Relaxed structures: amorphous Si60La40 oxynitride with 25% N

A learned potential made each cell by melting and quenching, and DFT then relaxed it at 0 K.

A cell of the glass, with its volume free (La15N15O46Si23), relaxed in r2SCAN+rVV10:
99
Lattice="11.1545 0 0 0 11.1545 0 0 0 11.1545" pbc="T T T"
O 0.179 2.721 0.108
Si 5.022 7.141 0.101
La 2.367 1.866 0.212
O 8.755 4.298 0.447
O 3.628 6.307 0.402
O 2.031 8.334 0.433
O 5.099 8.701 0.486
O 0.86 6.048 0.636
O 6.213 6.292 0.871
La 10.455 8.105 0.939
Si 8.236 2.886 1.102
Si 6.223 9.777 1.125
O 1.526 10.868 1.103
Si 5.509 1.669 1.219
Si 7.612 7.215 1.208
La 10.333 0.695 1.417
O 4.125 2.385 1.639
O 6.659 2.85 1.731
N 5.719 0.055 1.972
La 10.77 4.322 2.123
N 8.872 6.55 2.114
N 7.149 8.653 2.087
N 9.245 2.624 2.435
O 1.236 2.179 2.519
La 4.77 4.622 2.614
N 10.733 9.719 2.602
O 4.416 6.547 3.256
La 1.953 10.525 3.742
Si 5.551 10.992 3.725
Si 8.96 6.551 3.803
Si 7.15 8.689 3.867
Si 1.644 2.748 3.984
O 2.972 3.675 4.008
Si 10.131 9.198 4.056
O 4.176 0.538 4.172
O 10.234 7.542 4.229
O 9.489 5.096 4.263
N 5.717 9.432 4.304
N 8.508 9.69 4.346
O 6.852 0.763 4.364
La 8.071 3.113 4.378
O 5.855 3.686 4.4
O 2.428 8.653 4.416
O 0.372 3.627 4.493
N 7.551 7.126 4.636
O 1.811 1.557 5.098
Si 8.158 11.141 5.1
O 9.33 1.096 5.192
La 4.204 7.563 5.15
O 11.037 9.82 5.288
La 4.392 2.453 5.554
La 0.252 5.239 6.153
O 7.757 5.039 6.422
Si 7.57 6.761 6.421
O 7.587 10.893 6.622
La 0.105 1.407 6.728
O 2.344 5.954 6.789
Si 0.469 9.542 6.808
O 1.781 10.494 6.752
O 7.087 2.464 6.851
N 6.08 7.125 7.073
O 5.201 0.799 7.236
O 9.534 3.268 7.296
N 8.885 7.474 7.278
N 0.64 7.89 7.304
Si 6.774 0.912 7.401
Si 7.991 3.772 7.416
O 3.945 3.434 7.733
O 1.133 3.493 7.682
Si 2.192 7.179 7.847
N 3.537 8.173 7.787
N 10.525 10.383 7.876
Si 10.333 7.276 8.099
Si 5.128 7.817 8.244
La 3.585 10.624 8.337
Si 2.508 3.126 8.488
O 10.617 5.729 8.45
O 5.687 9.283 8.726
O 2.286 1.529 8.784
O 7.423 0.642 8.86
O 7.519 4.037 8.921
La 7.941 9.156 8.918
O 2.009 6.701 9.437
Si 10.893 9.855 9.41
O 10.403 8.216 9.485
La 5.259 4.069 9.574
La 10.046 3.814 9.747
O 5.219 6.833 9.651
O 1.337 9.923 9.725
O 2.868 3.79 9.958
Si 7.138 0.906 10.457
N 5.664 1.728 10.674
O 10.061 10.316 10.705
O 3.53 10.648 10.706
O 8.177 7.731 10.934
Si 2.105 6.751 11.045
O 7.026 10.444 10.985
N 8.466 1.658 11.124
Si 2.193 9.909 11.148

A cell of the glass, with its volume free (La16N16O46Si23), relaxed in r2SCAN+rVV10:
101
Lattice="11.1965 0 0 0 11.1965 0 0 0 11.1965" pbc="T T T"
La 4.449 5.936 0.049
Si 6.58 9.072 0.077
O 1.047 4.045 0.3
O 5.726 2.554 0.648
O 3.253 9.634 0.596
N 7.863 10.027 0.755
O 9.38 4.036 0.963
La 4.834 0.471 1.249
O 0.182 8.912 1.198
O 2.702 1.271 1.371
N 5.673 8.508 1.382
O 3.962 4.21 1.644
O 8.935 6.919 1.791
Si 4.06 8.727 1.769
Si 5.428 3.564 1.889
O 6.443 4.803 1.927
N 3.357 7.264 2.123
La 1.434 10.791 2.152
La 2.026 3.295 2.35
Si 9.513 3.418 2.428
N 10.767 2.125 2.535
Si 7.74 10.288 2.484
O 9.331 10.867 2.65
O 8.321 2.305 2.806
O 3.866 9.948 2.895
O 5.242 2.519 3.137
La 7.052 6.66 3.116
N 6.592 0.138 3.202
Si 9.479 1.19 3.186
La 10.23 8.219 3.219
O 7.714 8.95 3.422
Si 2.74 7.003 3.614
O 9.599 4.477 3.655
O 1.078 6.68 3.689
O 2.198 1.253 4.195
Si 6.005 1.451 4.163
O 0.895 9.696 4.156
O 0.908 4.122 4.354
N 3.116 5.621 4.594
O 9.568 0.968 4.811
O 2.922 8.188 4.76
La 5.282 9.6 4.787
Si 1.402 5.545 4.939
O 5.499 6.95 4.93
O 9.437 6.676 5.025
N 4.841 0.759 5.143
O 6.933 2.379 5.143
Si 9.264 5.072 5.135
O 7.629 4.895 5.201
Si 3.214 0.753 5.394
Si 1.835 9.249 5.399
O 9.75 9.496 5.531
La 0.46 2.193 5.56
Si 4.473 5.858 5.656
O 2.993 10.353 5.736
Si 6.665 3.769 5.936
Si 9.525 11.005 6.008
N 5.135 4.363 6.168
N 0.766 6.141 6.38
N 9.95 4.293 6.582
O 8.047 11.11 6.709
O 2.544 1.387 6.754
O 1.126 8.927 6.815
O 10.691 0.389 6.979
O 1.465 3.683 6.988
O 4.049 6.599 7.064
La 10.022 7.801 7.144
Si 0.341 4.808 7.341
O 7.421 3.595 7.418
O 7.738 8.547 7.4
Si 7.5 10.073 7.846
La 3.658 3.177 7.92
Si 8.805 4.391 7.899
O 5.862 10.221 7.87
O 8.525 5.977 8.158
La 6.124 6.924 8.342
La 2.169 6.987 8.43
La 1.261 11.169 8.557
O 5.296 1.414 8.977
N 0.341 5.142 8.996
Si 5.044 11.001 9.088
N 3.448 10.627 9.243
O 9.135 3.638 9.293
O 8.191 10.428 9.254
O 1.314 2.498 9.45
N 3.045 4.746 9.569
N 3.973 7.801 9.806
La 6.929 2.867 9.916
Si 1.491 4.158 9.9
O 6.257 5.118 9.865
N 1.42 9.067 9.873
O 10.175 8.044 10.021
Si 3.102 9.213 10.155
O 7.085 7.868 10.322
O 5.758 10.359 10.478
N 10.534 10.787 10.637
Si 8.814 10.889 10.724
La 9.025 6.205 10.827
Si 11.162 9.141 10.761
O 8.449 1.28 10.87
La 10.568 2.323 10.86

A cell of the glass, with its volume free (La15N15O46Si23), relaxed in r2SCAN+rVV10:
99
Lattice="11.2002 0 0 0 11.2002 0 0 0 11.2002" pbc="T T T"
O 8.423 4.997 0.207
O 0.902 10.651 0.204
La 1.198 5.084 0.271
O 10.454 3.452 0.442
O 3.592 5.284 0.435
La 3.043 9.497 0.386
O 6.895 8.277 0.628
N 3.532 0.79 0.987
O 9.569 8.632 1.059
La 1.219 1.606 1.287
Si 9.541 4.538 1.32
O 6.754 2.933 1.509
O 10.485 5.837 1.533
La 7.766 10.003 1.795
O 6.05 0.438 1.938
O 1.918 7.758 1.914
La 5.145 4.871 2.125
Si 4.464 0.284 2.316
O 8.873 1.218 2.452
O 6.825 6.1 2.536
Si 7.876 2.562 2.626
O 1.321 3.502 2.609
O 8.933 3.821 2.642
N 4.103 9.841 2.599
La 10.719 7.839 2.939
O 2.477 5.565 3.291
Si 2.624 7.17 3.259
O 4.259 7.32 3.283
O 9.532 9.996 3.348
O 0.219 0.595 3.396
Si 9.82 0.385 3.646
Si 4.964 8.81 3.61
O 4.03 1.098 3.665
N 6.644 8.644 3.683
Si 7.208 7.025 3.785
Si 1.43 4.432 3.957
O 8.787 7.049 4.045
O 7.177 2.446 4.12
O 4.838 4.663 4.392
O 0.105 5.257 4.392
O 1.875 7.898 4.534
La 2.221 10.674 4.479
N 9.016 0.585 5.102
O 4.348 9.225 5.116
O 6.741 6.255 5.218
La 4.666 2.457 5.376
N 2.174 3.75 5.359
N 10.588 8.157 5.375
Si 7.85 1.696 5.47
Si 5.354 5.548 5.656
La 8.595 9.37 5.667
O 2.622 1.163 5.974
Si 0.904 8.176 6.03
La 9.867 5.979 6.07
O 0.073 2.171 6.21
O 4.308 6.802 6.212
O 6.525 1.193 6.289
Si 1.674 2.438 6.273
O 8.623 2.93 6.274
N 1.468 9.705 6.461
Si 4.637 8.453 6.559
N 5.302 4.4 6.89
N 6.284 8.554 6.884
Si 10.02 2.662 7.09
N 1.031 6.943 7.245
La 2.731 5.215 7.414
O 8.734 7.599 7.528
O 2.111 2.796 7.85
N 3.869 9.378 7.768
O 8.207 10.571 7.839
O 10.201 4.048 7.904
Si 7.179 7.593 7.924
Si 2.238 9.866 7.948
La 5.846 10.795 8.117
O 9.746 1.547 8.266
Si 5.896 4.72 8.43
O 6.938 6 8.35
N 1.778 0.151 8.865
Si 9.001 0.222 8.925
O 4.129 1.474 9.035
Si 1.017 7.27 8.957
Si 2.504 1.712 9.11
O 4.578 5.276 9.227
N 1.325 8.956 9.226
O 6.545 3.525 9.299
O 6.993 8.365 9.38
N 2.269 6.289 9.605
O 10.219 10.575 9.587
La 8.788 3.336 9.803
O 10.97 6.664 9.829
Si 0.631 10.426 9.821
O 7.969 0.905 10.005
Si 3.802 6.253 10.312
O 1.898 2.541 10.384
O 5.494 10.195 10.52
Si 5.894 8.588 10.615
La 8.922 7.276 10.746
N 4.503 7.703 10.656
La 5.524 1.529 11.018

A cell of the glass, with its volume free (La15N15O46Si23), relaxed in r2SCAN+rVV10:
99
Lattice="11.2122 0 0 0 11.2122 0 0 0 11.2122" pbc="T T T"
O 2.139 6.228 0.041
La 10.956 0.608 0.41
Si 6.355 5.1 0.491
La 1.481 8.583 0.81
O 4.138 8.714 0.767
N 1.876 10.913 0.778
O 4.832 5.12 0.939
O 6.704 10.297 1.076
La 2.897 3.978 1.226
Si 7.403 0.504 1.316
La 9.758 4.788 1.251
O 9.443 7.129 1.315
O 7.504 4.728 1.501
O 8.929 0.457 1.81
O 1.03 2.196 1.806
O 4.4 0.172 2.002
O 6.674 1.456 2.478
O 7.246 7.948 2.481
O 9.881 3.003 2.728
Si 8.786 7.588 2.714
La 5.158 9.022 2.812
O 3.992 7.043 2.898
O 1.28 9.268 2.925
La 2.209 0.332 2.996
Si 5.097 1.289 2.987
N 4.067 2.639 3.008
Si 0.265 2.882 3.11
N 0.907 4.472 3.05
O 9.601 8.878 3.296
O 9.048 6.363 3.832
La 8.709 1.538 4.141
O 0.292 1.697 4.272
O 5.192 0.501 4.388
Si 3.567 6.612 4.362
Si 1.612 8.755 4.423
Si 3.928 3.345 4.543
Si 1.431 5.244 4.458
N 3.207 4.93 4.618
N 1.835 7.008 4.58
Si 9.872 9.31 4.839
N 3.03 9.638 4.824
O 9.357 10.792 5.153
O 5.341 3.442 5.385
Si 8.635 6.617 5.391
N 0.264 9.237 5.366
O 7.074 6.193 5.549
N 4.6 7.451 5.509
O 2.993 2.436 5.568
O 9.18 3.379 5.621
O 9.059 8.147 5.733
N 0.619 4.837 5.881
Si 3.76 8.889 6.203
O 7.092 1.411 6.331
Si 10.329 4.274 6.37
O 9.423 5.727 6.513
Si 5.861 6.86 6.482
La 0.47 0.144 6.611
La 4.528 0.921 6.554
La 6.94 3.854 6.862
La 0.409 7.275 6.928
N 4.91 9.865 6.993
La 3.124 4.491 7.309
O 6.678 7.966 7.348
N 2.59 8.288 7.274
O 9.511 0.87 7.438
O 5.4 5.638 7.435
Si 7.846 0.794 7.602
N 10.455 3.592 7.94
O 2.37 10.996 7.899
Si 6.134 9.374 8.002
O 7.276 10.6 8.102
O 5.075 2.714 8.303
N 0.325 9.332 8.414
Si 2.053 9.436 8.402
Si 9.716 2.158 8.536
O 1.969 2.989 8.513
O 1.684 5.929 8.549
N 7.98 2.141 8.749
Si 0.525 3.218 9.117
O 9.047 8.332 9.211
N 10.978 1.749 9.559
Si 10.549 8.689 9.619
O 5.792 9.058 9.566
O 3.961 4.685 9.654
Si 4.732 3.287 9.793
O 2.702 9.072 9.853
Si 1.106 5.94 10.037
O 0.001 7.149 10.1
La 4.298 7.117 10.237
O 0.503 4.409 10.347
Si 7.65 2.639 10.361
O 6.345 3.731 10.436
O 8.974 3.344 10.846
O 6.595 6.421 10.786
O 4.083 2.3 10.877
La 3.956 10.916 10.921
O 10.536 9.518 11.031
O 7.169 1.304 11.118
La 7.74 8.472 11.069

A cell of the glass, with its volume free (La16N16O46Si23), relaxed in r2SCAN+rVV10:
101
Lattice="11.2765 0 0 0 11.2765 0 0 0 11.2765" pbc="T T T"
Si 4.033 10.301 0.075
N 5.603 10.965 0.18
Si 6.403 5.654 0.435
Si 3.751 7.152 0.362
La 2.117 4.452 0.487
N 4.188 8.706 0.518
O 2.541 2.166 0.791
O 6.656 2.209 0.769
N 10.638 5.012 0.978
Si 10.61 3.294 1.083
O 5.051 6.311 1.138
O 9.185 2.545 1.202
N 2.919 10.913 1.215
Si 5.98 0.859 1.324
O 2.503 6.885 1.407
O 7.444 5.115 1.517
La 9.222 10.766 1.576
O 0.165 0.344 1.721
Si 3.135 1.174 1.898
O 8.329 8.664 1.87
La 6.087 8.946 2.091
La 1.695 9.124 2.067
O 4.691 1.46 2.175
O 0.182 2.848 2.471
La 9.244 6.59 2.452
N 7.088 0.249 2.551
O 2.613 4.445 2.766
Si 0.562 1.316 2.957
La 7.49 3.076 2.959
O 2.177 1.263 3.237
O 10.641 9.636 3.253
La 3.839 6.104 3.4
O 6.177 7.121 3.901
O 3.127 8.48 3.947
O 5.231 10.337 3.889
Si 6.349 0.225 4.112
N 5.588 4.471 4.157
N 8.21 5.152 4.294
N 11.126 0.836 4.45
O 5.794 1.713 4.499
O 8.577 1.758 4.513
O 10.503 6.247 4.543
Si 6.657 5.724 4.677
Si 11.013 10.338 4.686
La 1.546 4.041 4.773
O 10.384 3.563 4.876
O 1.869 6.492 4.945
Si 5.07 3.106 5.063
Si 9.617 5.021 5.223
Si 9.959 1.947 5.28
O 3.507 3.029 5.278
Si 2.157 8.089 5.261
N 0.895 9.294 5.409
O 7.141 10.866 5.447
La 4.995 8.971 5.796
O 9.794 10.291 5.811
N 8.12 8.381 6.233
Si 8.26 10.051 6.294
N 6.463 6.068 6.419
O 5.897 3.26 6.472
La 10.458 7.666 6.568
N 3.014 8.138 6.713
O 10.108 1.923 6.87
N 9.715 5.309 6.878
O 1.527 4.428 7.107
O 4.246 10.807 7.089
Si 6.176 4.607 7.286
Si 7.146 7.477 7.303
La 2.087 10.26 7.654
O 6.021 8.482 7.894
O 8.112 10.691 7.857
O 7.498 4.221 8.168
La 2.567 6.153 8.203
La 0.209 3.132 8.339
O 4.932 4.802 8.319
Si 8.804 5.236 8.275
N 8.186 6.849 8.531
O 1.183 0.964 8.565
O 0.84 7.977 8.711
La 5.541 11.231 8.775
O 10.297 9.599 8.952
O 5.677 2.332 9.3
Si 8.882 10.345 9.277
Si 4.864 3.717 9.599
N 9.488 4.601 9.677
O 3.434 10.588 9.829
O 3.323 3.615 9.92
O 0.76 5.401 9.899
Si 11.147 8.474 9.918
Si 8.342 7.54 10.078
O 8.056 9.164 10.073
O 8.942 0.343 10.25
La 7.978 2.693 10.293
O 3.476 6.356 10.309
N 10.013 7.266 10.541
Si 10.567 5.544 10.604
O 5.915 4.503 10.676
La 1.262 0.625 10.769
O 0.095 2.726 11.011
O 7.169 6.941 11.041
O 0.508 9.334 11.137

A cell of the glass, with its volume free (La15N15O46Si23), relaxed in r2SCAN+rVV10:
99
Lattice="11.1191 0 0 0 11.1191 0 0 0 11.1191" pbc="T T T"
O 11.011 10.007 0.602
La 0.797 1.237 0.742
N 10.026 2.855 0.806
Si 8.399 3.394 0.87
La 0.78 6.297 0.888
O 9.382 7.034 0.928
O 3.102 10.192 0.977
Si 7.187 0.762 1.327
O 8.005 10.483 1.448
Si 3.279 3.401 1.504
La 4.728 6.29 1.556
O 6.883 7.157 1.726
O 8.215 4.774 1.846
O 2.559 4.876 1.767
N 7.62 2.262 1.912
O 2.652 7.69 1.942
O 4.812 3.705 1.95
Si 8.255 6.395 2.002
O 5.784 0.413 2.232
Si 3.039 9.205 2.304
O 2.527 2.392 2.584
La 9.794 9.795 2.635
O 4.63 9.195 2.831
O 0.045 0.799 3.004
O 11.075 5.18 3.119
O 11.114 7.82 3.121
La 9.852 2.697 3.297
Si 5.477 10.44 3.444
O 8.859 6.645 3.511
O 2.141 9.898 3.491
La 5.89 2.558 3.738
O 4.398 6.231 3.9
Si 10.46 6.496 3.865
O 6.927 9.952 4.013
La 2.196 4.8 4.187
La 2.122 1.06 4.417
O 4.642 0.181 4.558
N 7.978 1.308 4.83
O 0.751 3.078 4.939
O 3.925 3.022 5.105
N 9.536 10.014 5.142
Si 7.939 10.719 5.1
La 0.621 8.895 5.246
O 11.011 6.621 5.383
Si 4.351 6.668 5.436
O 9.462 3.336 5.675
N 6.848 3.657 5.691
O 2.905 6.065 5.942
Si 8.037 2.515 6.06
O 4.393 8.24 6.132
Si 10.951 3.073 6.311
N 5.822 6.332 6.342
O 7.211 10.534 6.575
Si 4.1 2.844 6.73
Si 6.334 4.757 6.827
N 11.065 1.553 7.045
O 2.537 2.433 7.024
La 4.845 10.516 7.077
O 1.404 8.332 7.31
N 2.07 10.947 7.33
O 4.952 1.617 7.399
O 0.046 4.24 7.407
N 4.846 4.154 7.528
Si 5.277 7.524 7.457
O 8.252 2.017 7.613
La 9.325 10.975 7.577
Si 1.484 1.385 7.758
O 7.325 4.979 8.13
La 1.067 6.149 8.114
O 5.988 8.702 8.278
Si 1.636 9.619 8.314
N 4.113 6.786 8.478
Si 4.319 5.124 8.831
O 2.809 4.479 8.936
O 0.12 9.669 8.979
O 1.254 2.299 9.163
La 9.899 3.013 9.373
N 2.908 9.165 9.365
O 10.452 6.636 9.734
Si 7.031 5.091 9.767
Si 3.52 7.669 9.834
O 9.91 0.499 9.898
La 5.467 2.276 9.862
O 4.645 11.023 9.949
Si 2.023 3.512 9.989
N 5.367 4.932 10.136
O 7.695 6.584 10.111
N 8.94 8.988 10.098
O 1.926 0.235 10.156
Si 10.264 10.056 10.286
N 7.788 3.738 10.443
O 0.761 4.405 10.428
O 2.311 6.739 10.351
Si 9.149 7.328 10.368
Si 3.202 10.469 10.461
La 6.572 9.349 10.661
O 6.841 0.759 10.859
O 4.69 7.959 10.928
N 3.08 2.8 11.071
